Relaxed surfaces of Sc3NiSi3 (C2/m)

Miller indices refer to the conventional cell with roughly a = 9.8 Å, b = 4.0 Å, c = 12.8 Å, beta = 110.3°. A slab's termination, or an adsorbate's site, needn't be the most stable one. Unless it was free, the lattice is the bulk crystal's, which may come from another functional.

A (001) slab with Ni2Sc2Si2 beyond the crystal's formula (4 Ni, 8 Sc and 8 Si atoms), relaxed in r2SCAN+rVV10:
20
Lattice="3.9654 0 0 1.9827 4.8851 0 0 0 29.7533" pbc="T T F"
Sc 1.983 3.608 7.544
Si 3.965 1.652 8.107
Ni 1.983 0.644 8.153
Si 3.965 3.745 9.459
Ni 1.983 4.799 9.989
Sc 1.983 1.934 10.368
Si 3.965 1.117 12.033
Sc 3.965 3.975 12.164
Sc 1.983 1.794 13.931
Si 1.983 4.53 13.97
Si 3.965 1.279 15.783
Sc 3.965 4.015 15.823
Sc 1.983 1.834 17.589
Si 1.983 4.693 17.72
Sc 3.965 3.875 19.386
Ni 3.965 1.01 19.764
Si 1.983 2.065 20.295
Ni 1.983 0.28 21.601
Si 1.983 4.157 21.646
Sc 3.965 2.201 22.209

A (001) slab with Ni2Sc2Si4 beyond the crystal's formula (8 Ni, 20 Sc and 22 Si atoms), relaxed in r2SCAN+rVV10:
50
Lattice="5.2721 0 0 2.2896 7.3486 0 0 0 37.014" pbc="T T F"
Si 2.416 3.129 8.38
Sc 1.195 0.673 9.225
Sc 5.1 4.028 9.192
Si 2.543 5.297 9.308
Si 3.89 1.576 9.351
Sc 6.229 6.785 11.031
Sc 2.476 3.163 11.161
Ni 5.095 2.074 11.34
Ni 3.643 5.754 11.278
Si 1.425 0.569 11.977
Si 5.213 4.267 11.967
Si 2.048 5.134 13.027
Si 3.519 1.412 13.051
Ni 3.648 3.615 13.678
Ni 7.419 7.302 13.699
Sc 4.777 6.221 13.947
Sc 0.988 2.539 13.957
Si 1.038 0.422 15.667
Si 4.818 4.096 15.663
Sc 3.678 1.495 15.797
Sc 2.193 5.168 15.781
Sc 0.916 2.513 17.563
Si 3.453 3.543 17.597
Sc 4.698 6.186 17.565
Si 7.237 7.214 17.594
Si 1.184 0.479 19.417
Si 4.962 4.156 19.42
Sc 2.229 5.185 19.449
Sc 3.721 1.509 19.45
Sc 0.959 2.527 21.217
Sc 4.734 6.203 21.233
Si 3.599 3.6 21.347
Si 7.381 7.275 21.351
Sc 3.649 1.483 23.057
Sc 2.15 5.15 23.067
Ni 0.989 0.407 23.336
Ni 4.78 4.069 23.315
Si 1.118 2.61 23.963
Si 4.879 6.237 23.987
Si 3.212 3.453 25.037
Si 6.985 7.104 25.046
Ni 4.814 1.948 25.674
Ni 3.284 5.616 25.736
Sc 2.162 0.859 25.853
Sc 5.97 4.585 25.982
Si 6.02 2.446 27.663
Si 4.384 6.074 27.706
Sc 3.442 3.349 27.789
Sc 7.099 7.342 27.822
Si 2.221 0.893 28.634

A (001) slab (2 Ni, 6 Sc and 6 Si atoms), relaxed in r2SCAN+rVV10:
14
Lattice="3.9654 0 0 1.9827 4.8851 0 0 0 25.0478" pbc="T T F"
Si 1.983 0.705 7.376
Sc 1.983 3.642 7.486
Sc 3.965 1.385 9.234
Si 3.965 4.241 9.359
Sc 1.983 3.472 11.096
Ni 1.983 0.592 11.377
Si 3.965 1.567 11.961
Si 3.965 3.78 13.086
Ni 1.983 4.755 13.671
Sc 1.983 1.875 13.952
Si 3.965 1.106 15.689
Sc 3.965 3.962 15.814
Sc 1.983 1.705 17.562
Si 1.983 4.642 17.671

A (001) slab with Sc6Si6 beyond the crystal's formula (2 Ni, 12 Sc and 12 Si atoms), relaxed in r2SCAN+rVV10:
26
Lattice="3.9654 0 0 1.9827 4.8851 0 0 0 36.5533" pbc="T T F"
Si 1.983 4.72 7.593
Sc 1.983 1.8 7.708
Si 3.965 1.224 9.501
Sc 3.965 3.999 9.508
Sc 1.983 1.826 11.371
Si 1.983 4.546 11.382
Si 3.965 1.272 13.204
Sc 3.965 4.017 13.24
Sc 1.983 1.831 15.016
Si 1.983 4.693 15.137
Sc 3.965 3.917 16.833
Ni 3.965 1.055 17.143
Si 1.983 2.038 17.733
Si 1.983 4.233 18.82
Ni 1.983 0.331 19.41
Sc 3.965 2.355 19.721
Si 1.983 1.579 21.416
Sc 1.983 4.441 21.538
Si 1.983 0.114 23.349
Sc 3.965 2.254 23.314
Si 1.983 1.726 25.171
Sc 1.983 4.445 25.182
Sc 3.965 2.273 27.045
Si 1.983 0.162 27.052
Sc 1.983 4.471 28.845
Si 1.983 1.552 28.961

A (001) slab with Sc4Si4 beyond the crystal's formula (2 Ni, 10 Sc and 10 Si atoms), relaxed in r2SCAN+rVV10:
22
Lattice="3.9654 0 0 1.9827 4.8851 0 0 0 32.5479" pbc="T T F"
Si 3.965 1.075 7.426
Sc 3.965 3.991 7.541
Sc 1.983 1.803 9.33
Si 1.983 4.566 9.337
Si 3.965 1.268 11.204
Sc 3.965 3.999 11.239
Sc 1.983 1.826 13.008
Si 1.983 4.681 13.129
Sc 3.965 3.921 14.832
Ni 3.965 1.043 15.154
Si 1.983 2.043 15.719
Si 1.983 4.229 16.828
Ni 1.983 0.343 17.394
Sc 3.965 2.351 17.716
Si 1.983 1.591 19.419
Sc 1.983 4.445 19.539
Si 1.983 0.118 21.344
Sc 3.965 2.272 21.309
Si 1.983 1.705 23.211
Sc 1.983 4.468 23.218
Sc 3.965 2.28 25.007
Si 1.983 0.311 25.122

A (001) slab with Sc2Si2 beyond the crystal's formula (2 Ni, 8 Sc and 8 Si atoms), relaxed in r2SCAN+rVV10:
18
Lattice="3.9654 0 0 1.9827 4.8851 0 0 0 28.7621" pbc="T T F"
Si 1.983 4.719 7.39
Sc 1.983 1.804 7.452
Si 3.965 1.275 9.268
Sc 3.965 4.033 9.314
Sc 1.983 1.848 11.121
Si 1.983 4.702 11.237
Sc 3.965 3.921 12.938
Ni 3.965 1.039 13.257
Si 1.983 2.043 13.822
Si 1.983 4.229 14.94
Ni 1.983 0.347 15.505
Sc 3.965 2.35 15.824
Si 1.983 1.569 17.526
Sc 1.983 4.423 17.641
Sc 3.965 2.238 19.448
Si 1.983 0.111 19.494
Sc 1.983 4.467 21.31
Si 1.983 1.552 21.372

A (001) slab with NiScSi beyond the crystal's formula (4 Ni, 10 Sc and 10 Si atoms), relaxed in r2SCAN+rVV10:
24
Lattice="3.9654 0 0 1.9827 4.8851 0 0 0 33.4066" pbc="T T F"
Sc 3.965 1.262 7.463
Si 3.965 4.258 7.517
Sc 1.983 3.475 9.255
Ni 1.983 0.668 9.504
Si 3.965 1.548 10.197
Si 3.965 3.805 11.244
Ni 1.983 4.752 11.869
Sc 1.983 1.895 12.153
Si 3.965 1.12 13.861
Sc 3.965 3.978 13.983
Sc 1.983 1.795 15.756
Si 1.983 4.533 15.791
Si 3.965 1.276 17.615
Sc 3.965 4.014 17.651
Sc 1.983 1.831 19.423
Si 1.983 4.689 19.545
Sc 3.965 3.915 21.253
Ni 3.965 1.057 21.538
Si 1.983 2.004 22.163
Si 1.983 4.261 23.21
Ni 1.983 0.256 23.903
Sc 3.965 2.334 24.151
Si 1.983 1.552 25.889
Sc 1.983 4.548 25.944
